Relaxed crystal structures

LiSn2P2 (R-3m), relaxed in r2SCAN:
{"group": "R-3m", "cell": {"a": 3.869, "c": 25.591}, "sites": [["Li", "3a", 0, 0, 0], ["Sn", "6c", 0, 0, 0.2161], ["P", "6c", 0, 0, 0.3994]]}

KCo2Sn2 (I4/mmm), relaxed in r2SCAN:
{"group": "I4/mmm", "cell": {"a": 3.373, "c": 19.517}, "sites": [["K", "2a", 0, 0, 0], ["Co", "4d", 0, 0.5, 0.25], ["Sn", "4e", 0, 0, 0.359]]}

KCo2Sn2 (I4/mmm), no spin, relaxed in r2SCAN:
{"group": "I4/mmm", "cell": {"a": 3.605, "c": 17.529}, "sites": [["K", "2a", 0, 0, 0], ["Co", "4d", 0, 0.5, 0.25], ["Sn", "4e", 0, 0, 0.3514]]}

KNi2Sn2 (I4/mmm), relaxed in r2SCAN:
{"group": "I4/mmm", "cell": {"a": 3.576, "c": 17.906}, "sites": [["K", "2a", 0, 0, 0], ["Ni", "4d", 0, 0.5, 0.25], ["Sn", "4e", 0, 0, 0.3521]]}

BaNi2Sn2 (Cmcm), relaxed in r2SCAN:
{"group": "Cmcm", "cell": {"a": 6.632, "b": 6.345, "c": 11.121}, "sites": [["Ba", "4c", 0, 0.7871, 0.25], ["Ni", "8e", 0.1957, 0, 0], ["Sn", "8f", 0, 0.3017, 0.0879]]}

CuSn2P2 (R-3m), relaxed in PBE:
{"group": "R-3m", "cell": {"a": 3.819, "c": 24.28}, "sites": [["Cu", "3a", 0, 0, 0], ["Sn", "6c", 0, 0, 0.2181], ["P", "6c", 0, 0, 0.387]]}

LiSn2P2 (P-3m1), relaxed in r2SCAN:
{"group": "P-3m1", "cell": {"a": 3.832, "c": 9.049}, "sites": [["Li", "1a", 0, 0, 0], ["P", "2d", "1/3", "2/3", 0.1885], ["Sn", "2d", "2/3", "1/3", 0.3362]]}

LiSn2P2 (R-3m), relaxed in r2SCAN:
{"group": "R-3m", "cell": {"a": 3.856, "c": 25.989}, "sites": [["Li", "3a", 0, 0, 0], ["Sn", "6c", 0, 0, 0.1181], ["P", "6c", 0, 0, 0.4002]]}

CuSn2P2 (R-3m), relaxed in PBE:
{"group": "R-3m", "cell": {"a": 3.851, "c": 25.051}, "sites": [["Cu", "3a", 0, 0, 0], ["Sn", "6c", 0, 0, 0.1121], ["P", "6c", 0, 0, 0.3862]]}

AgSn2P2 (R-3m), relaxed in r2SCAN:
{"group": "R-3m", "cell": {"a": 3.888, "c": 26.129}, "sites": [["Ag", "3a", 0, 0, 0], ["Sn", "6c", 0, 0, 0.1176], ["P", "6c", 0, 0, 0.3993]]}

LiSn2P2 (P-3m1), relaxed in r2SCAN:
{"group": "P-3m1", "cell": {"a": 3.833, "c": 17.812}, "sites": [["Sn", "2d", "1/3", "2/3", 0.0818], ["P", "2d", "2/3", "1/3", 0.1585], ["Li", "2d", "1/3", "2/3", 0.2529], ["P", "2c", 0, 0, 0.3542], ["Sn", "2d", "1/3", "2/3", 0.4285]]}
